Relaxed structures: TiP2O6F2

In TiP2O6F2, a fraction x of the P atoms was replaced by As. Every composition used one cell of 11 atoms with 2 of these sites, and the atoms and the lattice relaxed.

TiP2O6F2 (P-3m1), relaxed in LDA (SIESTA) (doubtful: it relaxed to a cell whose proportions differ from the given one's by over 8%):
{"group": "P-3m1", "cell": {"a": 5.225, "c": 5.292}, "sites": [["F", "2d", "1/3", "2/3", 0.5781], ["O", "6i", 0.1716, 0.3432, 0.2088], ["P", "2d", "1/3", "2/3", 0.2812], ["Ti", "1a", 0, 0, 0]]}

TiAsPO6F2 (P3m1), unstable to distortion according to a learned potential, relaxed in rVV10 (our DFT code) (doubtful: two programs disagree under rVV10):
{"group": "P3m1", "cell": {"a": 5.43, "c": 5.843}, "sites": [["As", "1b", "1/3", "2/3", 0.2609], ["F", "1b", "1/3", "2/3", 0.5582], ["F", "1c", "2/3", "1/3", 0.4666], ["O", "3d", 0.1603, 0.3206, 0.1941], ["O", "3d", 0.3514, 0.1757, 0.803], ["P", "1c", "2/3", "1/3", 0.737], ["Ti", "1a", 0, 0, 0.9861]]}

TiAsPO6F2 (P3m1), unstable to distortion according to a learned potential, relaxed in r2SCAN+D3(BJ) (our DFT code) (doubtful: two programs disagree under rVV10):
{"group": "P3m1", "cell": {"a": 5.359, "c": 5.845}, "sites": [["As", "1b", "1/3", "2/3", 0.2591], ["F", "1b", "1/3", "2/3", 0.549], ["F", "1c", "2/3", "1/3", 0.4745], ["O", "3d", 0.1617, 0.3233, 0.1908], ["O", "3d", 0.3516, 0.1758, 0.8058], ["P", "1c", "2/3", "1/3", 0.7398], ["Ti", "1a", 0, 0, 0.9878]]}

TiAs2O6F2 (P-3m1), unstable to distortion according to a learned potential, relaxed in LDA (SIESTA) (doubtful: it relaxed to a cell whose proportions differ from the given one's by over 8%):
{"group": "P-3m1", "cell": {"a": 5.495, "c": 5.3}, "sites": [["As", "2d", "1/3", "2/3", 0.2795], ["F", "2d", "1/3", "2/3", 0.6077], ["O", "6i", 0.1613, 0.3225, 0.215], ["Ti", "1a", 0, 0, 0]]}
